Relaxed structures from a DFT study of interstitial H near the interface of amorphous Al2O3 on amorphous In3GaZn2O8

They can include metastable forms and reference structures, such as a clean host or a free molecule. Learned potentials proposed many of the starting structures, and made any amorphous part.

A periodic cell (Al52Ga10HIn30O158Zn20, charge +1), relaxed in r2SCAN:
271
Lattice="11 0 0 0 11 0 0 0 26.1985" pbc="T T T"
O 0.641 10.23 0.082
In 8.34 3.523 0.282
O 7.471 9.423 0.273
O 5.549 7.056 0.597
Zn 3.572 0.363 0.761
In 2.403 3.801 0.819
Zn 6.913 0.202 0.877
O 9.207 5.239 0.969
O 5.9 3.151 1.144
Ga 5.709 5.184 1.074
In 3.466 7.45 1.099
O 1.313 7.802 1.174
In 9.275 9.076 1.209
O 3.826 5.194 1.429
In 0.06 6.109 1.48
Zn 10.962 2.378 1.619
O 9.088 2.275 1.717
O 3.272 9.712 1.713
O 3.226 2.057 1.921
Zn 1.313 9.782 1.945
O 0.902 3.965 2.329
O 5.807 0.117 2.457
O 9.389 7.449 2.478
O 0.809 0.793 2.593
O 8.813 10.566 2.571
Zn 8.421 5.657 2.712
In 5.282 2.123 2.828
O 6.49 5.595 2.776
O 3.914 7.277 3.148
Ga 2.289 1.544 3.496
Zn 8.814 2.755 3.547
Zn 4.145 5.227 3.455
Ga 10.28 0.08 3.582
O 0.554 6.523 3.635
O 0.2 9.434 3.626
In 4.273 9.476 3.557
O 7.117 1.974 3.959
O 9.402 4.524 4.047
O 4.688 3.546 4.221
Ga 10.169 7.722 4.178
O 6.151 8.919 4.17
In 7.226 10.719 4.196
O 3.544 0.401 4.265
Zn 2.304 7.136 4.305
In 0.612 4.439 4.365
O 10.004 1.543 4.605
In 6.429 6.901 4.601
O 2.635 5.302 4.827
O 1.749 2.59 4.905
O 8.526 7.158 5.078
O 2.947 8.74 5.209
Zn 1.173 9.491 5.37
O 8.868 10.189 5.545
In 6.296 2.897 5.654
O 6.836 5.011 5.698
O 10.849 8.111 5.927
O 6.316 0.484 6.001
Zn 4.28 0.513 6.059
In 8.938 5.011 6.108
In 3.138 3.915 6.207
O 0.088 4.86 6.342
O 5.132 6.943 6.266
In 9.16 1.068 6.489
Zn 1.188 1.596 6.549
O 4.498 2.385 6.618
O 8.121 2.966 6.757
In 8.884 8.443 6.893
O 1.183 10.665 6.851
Zn 0.38 6.581 7.112
In 3.88 8.276 7.137
Zn 5.849 5.507 7.335
O 10.619 1.987 7.536
O 4.272 10.317 7.619
O 2.116 2.864 7.739
O 9.366 6.45 7.689
O 1.792 7.776 7.873
O 7.152 8.751 8.005
In 6.411 10.77 8.02
O 4.165 4.735 8.081
Ga 0.937 9.486 8.216
O 8.351 0.547 8.376
In 3.985 2.565 8.712
O 10.177 9.168 8.783
O 5.94 1.728 8.905
In 7.772 2.784 8.863
O 6.828 4.836 8.918
In 0.378 3.045 9.109
Zn 8.632 5.611 9.278
O 4.366 8.054 9.255
O 9.44 3.861 9.703
Zn 2.295 7.514 9.822
O 1.799 9.671 9.845
In 3.935 10.128 9.88
O 3.24 1.098 10.006
In 6.563 8.192 9.953
In 4.832 5.206 10.063
In 9.272 0.079 10.164
O 6.058 10.24 10.2
Ga 10.167 8.058 10.336
O 10.838 1.372 10.398
O 1.852 3.744 10.386
O 8.507 7.22 10.419
O 0.539 6.907 10.602
Zn 1.475 0.453 10.669
O 4.64 3.253 10.724
Zn 5.958 1.63 10.916
O 7.953 1.668 10.865
O 3.213 6.315 11.062
O 6.023 6.497 11.163
O 9.869 9.525 11.51
Ga 3.007 2.743 11.566
In 9.247 2.941 11.841
In 1.441 5.312 11.836
O 3.728 9.541 12.007
Zn 7.887 6.375 12.14
O 2.101 1.29 12.326
In 4.492 7.488 12.297
O 10.854 4.011 12.405
O 7.955 4.517 12.578
O 6.258 8.591 12.643
O 5.296 1.243 12.68
O 2.898 4.075 12.847
Zn 5.52 10.361 12.775
O 10.009 1.401 13.292
Ga 9.926 8.968 13.287
O 8.708 7.565 13.486
Ga 0.827 1.442 13.597
In 2.455 9.482 13.641
O 0.628 8.384 13.723
O 0.923 5.662 14.017
O 3.404 7.541 14.004
Al 10.957 4.228 14.129
Ga 5.886 2.065 14.187
O 5.684 3.911 14.238
Al 7.538 4.216 14.267
Zn 3.856 4.513 14.343
O 7.696 2.414 14.464
In 7.135 8.511 14.557
O 1.302 10.956 14.579
O 0.914 2.884 14.734
O 6.347 10.454 14.655
O 9.408 9.925 14.807
Al 0.757 7.093 14.938
O 9.44 4.503 14.993
In 9.139 1.079 15.203
O 7.282 5.708 15.339
O 3.057 9.396 15.724
O 10.212 7.253 15.849
Al 3.64 7.645 15.843
O 5.24 1.577 15.911
O 4.049 5.77 15.893
Al 8.976 5.966 15.931
O 5.621 7.688 15.929
O 1.92 6.891 16.222
Al 6.141 0.069 16.266
O 2.994 3.527 16.282
Al 9.762 8.958 16.289
Al 1.804 10.531 16.264
Al 5.773 5.857 16.373
Al 1.214 2.645 16.483
O 8.079 8.471 16.609
O 10.381 2.061 16.705
Al 2.38 5.197 16.679
O 7.821 0.398 16.785
O 2.043 1.149 16.885
Al 4.539 2.881 16.931
O 0.272 9.726 16.943
O 0.635 4.306 17.071
O 5.737 4.189 17.216
Al 9.774 3.579 17.421
O 5.495 9.863 17.385
O 8.888 5.16 17.511
Al 6.537 8.29 17.468
O 8.037 2.884 17.843
O 3.855 7.767 17.845
O 6.625 6.418 17.958
Al 7.271 4.466 18.1
O 2.575 10.27 18.23
Al 7.916 1.224 18.338
Al 4.079 9.422 18.322
O 4.206 2.043 18.433
O 2.541 5.313 18.437
Al 2.546 1.149 18.696
Al 0.817 9.625 18.674
O 1.421 2.571 18.844
Al 2.699 6.979 18.913
Al 1.098 4.381 19.064
O 6.472 0.61 19.179
O 10.177 3.503 19.231
O 1.316 8.007 19.162
O 6.836 8.575 19.227
O 10.142 9.097 19.301
O 9.312 0.893 19.387
O 0.026 5.755 19.486
O 0.756 0.202 19.588
Al 10.874 1.859 19.551
Al 7.218 6.849 19.668
Al 5.067 1.554 19.93
O 7.503 4.743 19.87
Al 10.661 7.448 19.927
Al 9.429 5.053 20.021
O 8.914 6.823 20.073
O 4.534 9.381 20.124
Al 6.386 10.012 20.277
Al 9.478 10.365 20.285
O 3.365 0.886 20.382
O 3.435 6.811 20.505
O 5.933 6.421 20.841
O 5.894 2.855 20.939
O 1.828 4.331 20.878
O 7.966 10.217 21.093
O 0.409 1.911 21.307
Al 6.135 4.673 21.256
Al 4.816 7.786 21.259
O 5.563 0.38 21.401
Al 0.925 0.193 21.457
Al 3.799 10.484 21.459
Al 2.94 5.522 21.581
O 0.163 7.435 21.639
O 2.08 9.856 21.578
O 9.782 4.693 21.751
O 10.398 10.405 21.78
O 6.158 8.779 21.953
Al 1.371 3.118 22.067
O 4.364 4.598 22.134
Al 6.437 1.713 22.249
Al 1.711 8.164 22.397
Al 0.171 5.789 22.576
O 3.637 8.266 22.573
Al 7.565 9.491 22.643
O 8.127 2.141 22.71
O 7.16 4.781 22.79
O 1.95 6.328 22.786
O 2.807 2.389 22.889
Al 8.716 3.872 22.899
O 0.734 4.08 23.341
O 3.992 10.865 23.301
Al 4.15 3.406 23.397
O 1.013 0.425 23.475
O 8.982 8.849 23.484
Al 10.458 9.967 23.473
O 7.03 10.957 23.644
O 5.571 2.398 23.679
Al 2.663 0.849 23.775
O 0.758 8.792 23.866
O 10.218 6.012 24.052
O 4.992 6.339 24.079
Al 8.348 1.165 24.228
Al 6.552 5.679 24.22
Al 4.112 7.806 24.194
Al 5.386 10.688 24.386
Al 9.298 7.393 24.514
O 9.818 0.288 24.582
O 9.296 3.585 24.55
O 7.581 7.014 24.85
O 5.362 8.987 24.809
Al 10.983 4.172 24.921
Al 0.546 0.781 25.307
H 3.321 2.398 25.325
O 3.868 3.263 25.266
O 2.811 8.021 25.349
O 2.469 1.07 25.479
O 6.502 4.469 25.521
O 7.464 1.745 25.645
Al 5.755 2.554 25.591
Al 1.036 8.511 25.648
O 5.184 0.73 25.816
Al 6.525 8.11 25.823
O 0.336 2.49 25.852
O 10.21 7.997 25.896
O 1.032 5.077 26.048

A periodic cell (Al52Ga10HIn30O158Zn20, net moment 1 μB), relaxed in r2SCAN:
271
Lattice="11 0 0 0 11 0 0 0 26.1985" pbc="T T T"
O 0.677 10.092 0.106
In 8.459 3.469 0.212
O 7.452 9.4 0.27
O 5.522 7.021 0.575
Zn 3.524 0.322 0.735
In 2.64 3.567 0.665
Zn 6.884 0.2 0.831
O 9.326 5.229 0.859
O 5.862 3.117 1.134
Ga 5.719 5.131 1.063
In 3.437 7.369 1.069
O 1.273 7.564 1.073
In 9.237 8.992 1.258
O 3.816 5.133 1.431
In 0.206 5.818 1.536
O 3.242 9.632 1.678
O 9.022 2.329 1.793
Zn 10.911 2.211 1.868
O 3.27 1.935 1.971
Zn 1.294 9.744 1.972
O 1.008 3.832 2.287
O 5.828 0.074 2.435
O 9.377 7.376 2.506
Zn 8.471 5.596 2.608
O 8.848 10.524 2.596
O 0.821 0.663 2.721
O 6.548 5.55 2.731
In 5.311 2.083 2.829
O 3.907 7.219 3.12
Zn 4.122 5.16 3.432
Ga 2.327 1.431 3.54
In 4.29 9.393 3.52
Zn 8.78 2.747 3.621
O 0.591 6.41 3.633
O 0.227 9.299 3.627
Ga 10.228 10.914 3.79
O 7.108 1.914 3.995
O 9.45 4.512 4.019
O 6.186 8.853 4.117
O 4.715 3.511 4.237
Ga 10.207 7.613 4.172
In 7.231 10.666 4.162
O 3.599 0.301 4.289
Zn 2.329 7.064 4.319
In 0.655 4.325 4.374
O 10.039 1.547 4.61
In 6.478 6.838 4.57
O 2.651 5.234 4.835
O 1.806 2.512 4.933
O 8.56 7.123 5.117
O 2.998 8.656 5.218
Zn 1.229 9.399 5.368
O 9.017 10.191 5.442
In 6.321 2.866 5.676
O 6.877 4.963 5.687
O 10.903 8.023 5.927
O 6.401 0.392 6.025
Zn 4.354 0.426 6.064
In 8.977 5 6.095
In 3.199 3.848 6.197
O 0.112 4.781 6.349
O 5.208 6.919 6.267
In 9.181 1.065 6.492
Zn 1.247 1.524 6.581
O 4.542 2.3 6.629
O 8.159 2.95 6.778
O 1.246 10.59 6.838
In 8.954 8.4 6.893
Zn 0.434 6.503 7.125
In 3.923 8.215 7.148
Zn 5.907 5.484 7.334
O 10.677 1.872 7.584
O 4.319 10.262 7.646
O 9.427 6.409 7.707
O 2.155 2.832 7.752
O 1.83 7.717 7.901
O 7.23 8.731 8.01
O 4.22 4.689 8.069
In 6.455 10.735 8.054
Ga 0.979 9.436 8.219
O 8.387 0.533 8.387
In 4.026 2.533 8.717
O 10.218 9.134 8.791
O 5.975 1.702 8.931
In 7.804 2.773 8.88
O 6.867 4.824 8.936
In 0.409 3.025 9.1
Zn 8.675 5.593 9.289
O 4.415 7.996 9.273
O 9.483 3.846 9.731
Zn 2.318 7.476 9.844
In 6.604 8.152 9.945
O 1.832 9.651 9.853
In 3.964 10.101 9.875
O 3.265 1.084 10.028
In 4.859 5.211 10.053
In 9.299 0.076 10.183
O 6.088 10.198 10.223
O 1.841 3.728 10.42
O 8.545 7.19 10.449
Ga 10.198 8.041 10.352
O 10.858 1.381 10.452
Zn 1.492 0.434 10.671
O 4.656 3.256 10.73
O 0.572 6.899 10.662
Zn 5.988 1.664 10.935
O 7.979 1.68 10.891
O 3.237 6.286 11.092
O 6.055 6.472 11.201
O 9.897 9.51 11.529
Ga 3.024 2.719 11.559
In 9.298 2.952 11.851
In 1.458 5.291 11.876
O 3.752 9.534 12.004
Zn 7.906 6.362 12.168
O 2.118 1.27 12.34
In 4.517 7.483 12.303
O 10.837 4.082 12.506
O 5.302 1.247 12.682
O 8.013 4.518 12.663
O 6.277 8.594 12.665
Zn 5.545 10.365 12.73
O 2.892 4.03 12.866
O 10.023 1.425 13.316
Ga 9.94 8.95 13.299
O 8.725 7.547 13.531
Ga 0.846 1.453 13.607
In 2.458 9.49 13.617
O 0.637 8.364 13.74
O 3.403 7.562 13.999
Ga 5.895 2.044 14.197
Al 10.979 4.231 14.236
O 1 5.628 14.163
O 5.678 3.897 14.252
Al 7.507 4.199 14.312
Zn 3.848 4.495 14.348
O 7.697 2.413 14.516
In 7.16 8.561 14.556
O 6.373 10.506 14.648
O 1.28 10.939 14.56
O 0.921 2.859 14.784
O 9.398 9.924 14.812
Al 0.771 7.112 14.984
In 9.168 1.088 15.222
O 9.496 4.465 15.207
O 7.294 5.682 15.384
O 3.083 9.438 15.706
Al 3.654 7.687 15.826
O 5.241 1.596 15.928
O 4.039 5.798 15.865
O 10.227 7.276 15.895
O 5.63 7.708 15.901
Al 8.966 6.018 15.997
Al 1.813 10.55 16.235
Al 6.158 0.1 16.267
O 2.992 3.555 16.286
O 1.941 6.97 16.268
Al 9.764 8.984 16.308
Al 5.753 5.879 16.367
Al 1.229 2.657 16.548
Al 2.368 5.234 16.637
O 8.082 8.46 16.617
O 10.391 2.067 16.749
O 7.839 0.41 16.801
O 2.076 1.153 16.862
Al 4.524 2.899 16.935
O 0.277 9.772 16.925
O 0.631 4.367 17.043
O 5.706 4.218 17.224
Al 9.765 3.651 17.31
O 5.5 9.894 17.367
Al 6.516 8.312 17.453
O 8.889 5.243 17.605
O 8.026 2.942 17.783
O 3.881 7.816 17.822
O 6.588 6.45 17.946
Al 7.244 4.504 18.094
O 2.576 10.296 18.237
Al 7.907 1.289 18.326
Al 4.084 9.468 18.31
O 4.185 2.063 18.433
O 2.53 5.359 18.395
Al 2.527 1.166 18.697
O 1.409 2.613 18.739
Al 0.816 9.696 18.659
Al 2.674 7.033 18.837
Al 1.091 4.426 19.025
O 1.28 8.05 19.094
O 6.458 0.666 19.168
O 10.183 3.566 19.167
O 6.794 8.61 19.212
O 10.12 9.185 19.249
O 9.292 0.972 19.391
Al 10.866 1.918 19.5
O 0.761 0.274 19.565
O 0.055 5.804 19.565
Al 7.185 6.886 19.647
Al 5.044 1.603 19.932
O 7.464 4.794 19.853
Al 9.392 5.107 19.909
Al 10.629 7.529 19.853
O 8.9 6.886 19.965
O 4.507 9.462 20.108
Al 6.356 10.063 20.252
Al 9.463 10.435 20.262
O 3.331 0.965 20.408
O 3.433 6.87 20.425
O 1.891 4.324 20.777
O 5.918 6.473 20.836
O 5.9 2.901 20.904
O 7.947 10.25 21.061
Al 4.782 7.842 21.207
O 0.417 1.991 21.262
Al 6.096 4.721 21.25
O 5.542 0.429 21.402
Al 0.934 0.278 21.499
Al 2.955 5.551 21.479
O 2.06 9.898 21.533
Al 3.765 10.562 21.486
O 0.092 7.603 21.569
O 9.669 4.796 21.676
O 10.393 10.477 21.747
O 6.106 8.83 21.905
Al 1.397 3.188 22.022
O 4.361 4.649 22.099
Al 6.408 1.781 22.233
Al 0.118 5.906 22.316
Al 1.705 8.236 22.336
O 1.895 6.395 22.598
O 3.623 8.299 22.552
Al 7.509 9.505 22.591
O 8.126 2.121 22.721
Al 8.677 3.866 22.822
O 7.123 4.78 22.779
O 2.789 2.557 22.948
O 0.655 4.238 23.157
O 8.919 8.789 23.349
O 3.922 10.974 23.331
O 1.073 0.528 23.449
Al 10.382 9.851 23.366
Al 4.162 3.542 23.485
O 5.569 2.439 23.645
O 6.995 10.907 23.644
O 0.754 8.822 23.827
Al 2.678 1.071 23.9
O 10.305 6.225 23.925
O 4.989 6.326 24.061
Al 8.318 1.054 24.202
Al 6.545 5.657 24.241
Al 4.093 7.788 24.165
Al 5.333 10.694 24.372
O 9.791 0.132 24.496
O 9.335 3.782 24.463
Al 9.22 7.454 24.492
Al 10.859 4.685 24.63
O 7.546 7.027 24.83
O 5.313 8.987 24.796
Al 0.514 0.551 25.275
O 4.04 3.455 25.255
O 2.77 7.936 25.295
O 2.294 1.141 25.595
O 7.483 1.732 25.6
Al 5.694 2.595 25.57
O 6.622 4.484 25.564
Al 0.996 8.423 25.621
O 5.15 0.732 25.798
Al 6.475 8.11 25.823
O 10.14 8.061 25.827
H 0.417 2.831 25.858
O 10.881 2.04 26.041
O 0.979 4.611 25.954

A periodic cell (Al52Ga10HIn30O158Zn20, net moment 1 μB), relaxed in r2SCAN:
271
Lattice="11 0 0 0 11 0 0 0 26.1985" pbc="T T T"
O 0.341 10.09 0.15
H 2.653 1.175 0.16
In 8.209 3.569 0.298
O 7.614 9.585 0.252
In 2.572 3.788 0.697
O 5.561 7.261 0.655
Ga 5.754 5.352 1.028
Zn 7.652 0.503 1.105
O 5.971 3.235 1.084
O 9.294 5.085 1.068
In 3.465 7.463 1.123
In 9.427 9.042 1.081
Zn 4.43 10.976 1.092
O 1.308 7.773 1.159
O 3.878 5.26 1.412
In 0.106 6.035 1.427
O 9.025 2.116 1.611
Zn 10.954 2.355 1.618
O 3.314 1.97 1.847
O 3.337 9.614 1.808
Zn 1.375 9.795 1.91
O 6.004 0.255 2.232
O 1.011 3.867 2.26
O 9.438 7.447 2.404
O 0.844 0.745 2.551
O 8.867 10.517 2.551
O 6.533 5.638 2.744
Zn 8.466 5.67 2.732
In 5.368 2.212 2.756
O 3.861 7.21 3.211
Ga 2.364 1.496 3.424
Zn 4.146 5.204 3.446
Zn 8.849 2.684 3.493
Ga 10.33 0.024 3.578
O 0.538 6.433 3.596
O 0.254 9.388 3.618
In 4.163 9.299 3.76
O 7.149 1.936 3.949
O 9.423 4.437 4.014
Ga 10.19 7.683 4.124
O 6.14 8.912 4.106
O 4.732 3.536 4.195
In 7.23 10.683 4.184
O 3.573 0.312 4.253
In 0.633 4.339 4.312
Zn 2.235 7.042 4.36
O 10.035 1.503 4.574
In 6.448 6.877 4.584
O 2.628 5.217 4.808
O 1.796 2.507 4.868
O 8.547 7.114 5.014
O 2.865 8.624 5.319
Zn 1.125 9.471 5.406
O 8.886 10.154 5.522
In 6.306 2.869 5.643
O 6.856 4.983 5.686
O 10.848 8.042 5.899
O 6.33 0.451 5.992
Zn 4.295 0.486 6.058
In 8.966 4.945 6.08
In 3.123 3.884 6.228
O 0.115 4.816 6.295
O 5.168 6.946 6.266
In 9.176 1.034 6.475
Zn 1.202 1.56 6.527
O 4.504 2.36 6.605
O 8.126 2.927 6.748
In 8.895 8.389 6.868
O 1.152 10.633 6.888
Zn 0.387 6.526 7.103
In 3.877 8.208 7.203
Zn 5.869 5.484 7.322
O 10.627 2.008 7.485
O 4.286 10.275 7.622
O 9.37 6.394 7.662
O 2.126 2.812 7.752
O 1.773 7.721 7.92
O 7.175 8.721 7.998
In 6.429 10.737 8.018
O 4.171 4.716 8.07
Ga 0.934 9.443 8.249
O 8.367 0.535 8.376
In 4.004 2.534 8.71
O 10.173 9.121 8.8
O 5.948 1.697 8.909
In 7.783 2.759 8.858
O 6.828 4.811 8.919
In 0.377 3.008 9.104
Zn 8.636 5.584 9.267
O 4.385 8.014 9.293
O 9.446 3.837 9.721
Zn 2.268 7.488 9.87
In 6.579 8.159 9.95
O 1.814 9.638 9.869
In 3.952 10.108 9.887
O 3.248 1.078 10.017
In 4.828 5.205 10.057
In 9.252 0.052 10.185
O 6.079 10.21 10.202
O 10.84 1.332 10.379
O 1.824 3.724 10.408
O 8.509 7.177 10.432
Ga 10.159 8.031 10.361
Zn 1.48 0.428 10.674
O 4.635 3.244 10.719
O 0.527 6.886 10.667
Zn 5.96 1.631 10.923
O 7.952 1.664 10.881
O 3.207 6.29 11.086
O 6.027 6.472 11.189
O 9.859 9.5 11.533
Ga 3.003 2.73 11.563
In 9.243 2.941 11.86
In 1.43 5.285 11.873
O 3.739 9.533 12.016
Zn 7.879 6.364 12.165
O 2.095 1.279 12.329
In 4.495 7.474 12.307
O 10.829 4.015 12.473
O 5.299 1.236 12.688
O 7.981 4.518 12.65
O 6.259 8.583 12.669
Zn 5.523 10.353 12.776
O 2.896 4.049 12.861
O 10.009 1.394 13.303
Ga 9.922 8.949 13.308
O 8.704 7.546 13.522
Ga 0.829 1.443 13.606
In 2.452 9.477 13.64
O 0.626 8.374 13.743
O 3.398 7.545 14.01
O 0.928 5.649 14.073
Ga 5.886 2.043 14.204
Al 10.953 4.222 14.201
O 5.671 3.891 14.262
Al 7.508 4.2 14.315
Zn 3.837 4.481 14.371
O 7.694 2.406 14.494
In 7.137 8.529 14.574
O 1.298 10.949 14.577
O 6.35 10.475 14.669
O 0.923 2.869 14.757
O 9.395 9.917 14.823
Al 0.756 7.097 14.966
In 9.152 1.075 15.219
O 9.465 4.468 15.15
O 7.279 5.693 15.377
O 3.071 9.411 15.723
Al 3.64 7.66 15.848
O 5.24 1.583 15.935
O 4.04 5.784 15.894
O 10.214 7.262 15.879
O 5.617 7.699 15.933
Al 8.958 6 15.988
O 1.926 6.923 16.245
Al 6.146 0.08 16.288
O 3 3.543 16.287
Al 9.762 8.967 16.314
Al 1.815 10.54 16.26
Al 5.755 5.872 16.393
Al 1.224 2.655 16.517
O 8.078 8.454 16.628
O 10.387 2.068 16.716
Al 2.373 5.217 16.685
O 7.831 0.402 16.799
O 2.057 1.154 16.878
Al 4.532 2.888 16.948
O 0.279 9.743 16.935
O 0.645 4.345 17.033
O 5.715 4.206 17.236
Al 9.763 3.628 17.336
O 5.493 9.872 17.394
Al 6.524 8.298 17.484
O 8.877 5.216 17.583
O 8.025 2.924 17.801
O 3.859 7.78 17.866
O 6.593 6.442 17.971
Al 7.245 4.489 18.121
O 2.582 10.285 18.231
Al 7.909 1.271 18.332
Al 4.079 9.436 18.337
O 4.186 2.057 18.446
O 2.541 5.334 18.444
Al 2.529 1.164 18.703
Al 0.822 9.658 18.667
O 1.422 2.612 18.794
Al 2.688 6.999 18.93
Al 1.082 4.414 19.057
O 6.456 0.665 19.163
O 10.187 3.54 19.157
O 1.31 8.041 19.156
O 6.807 8.599 19.242
O 10.136 9.144 19.275
O 9.308 0.94 19.372
O 0.026 5.805 19.438
O 0.768 0.253 19.546
Al 10.868 1.905 19.519
Al 7.192 6.868 19.687
O 7.469 4.795 19.876
Al 9.414 5.086 19.921
Al 10.643 7.486 19.901
Al 5.048 1.61 19.954
O 8.902 6.861 20.033
O 4.515 9.429 20.138
Al 6.362 10.065 20.269
Al 9.465 10.409 20.26
O 3.315 0.945 20.41
O 3.394 6.853 20.543
O 5.864 2.921 20.939
O 1.809 4.363 20.891
O 5.904 6.472 20.867
O 7.954 10.256 21.061
O 0.432 1.946 21.276
Al 6.108 4.72 21.309
Al 4.792 7.836 21.293
Al 0.952 0.239 21.428
O 5.547 0.446 21.382
O 2.059 9.871 21.546
Al 3.77 10.544 21.471
O 9.815 4.675 21.61
Al 2.908 5.556 21.623
O 0.125 7.485 21.616
O 10.407 10.472 21.735
O 6.124 8.858 21.985
Al 1.346 3.155 22.085
O 4.332 4.652 22.194
Al 6.453 1.79 22.262
Al 1.682 8.19 22.381
Al 0.073 5.801 22.506
O 3.596 8.308 22.597
Al 7.534 9.611 22.641
O 8.12 2.341 22.663
O 7.15 4.921 22.826
O 1.851 6.342 22.798
O 2.744 2.48 23.012
Al 8.79 4.147 22.964
O 0.61 4.09 23.34
O 3.95 10.946 23.28
O 8.958 8.923 23.438
Al 10.421 10.002 23.408
O 1.032 0.449 23.506
Al 4.114 3.498 23.519
O 7.025 0.12 23.562
O 5.55 2.464 23.666
O 9.762 5.93 23.736
O 0.719 8.829 23.848
Al 2.671 0.938 23.886
O 4.952 6.458 24.103
Al 8.417 1.446 24.193
Al 6.528 5.851 24.229
Al 4.116 7.94 24.228
Al 5.396 10.822 24.32
Al 9.207 7.418 24.401
O 9.768 0.336 24.515
O 9.312 3.418 24.583
O 7.511 7.217 24.845
O 5.353 9.141 24.843
Al 0.041 3.866 24.972
Al 0.425 0.627 25.307
O 3.96 3.43 25.297
O 2.788 8.078 25.36
O 2.318 0.674 25.599
O 7.399 1.808 25.607
Al 5.607 2.542 25.585
O 6.614 4.749 25.596
Al 0.996 8.421 25.611
O 5.008 0.823 25.702
O 10.251 7.752 25.779
O 0.387 2.322 25.86
Al 6.551 8.324 25.879
O 1.007 4.958 25.983
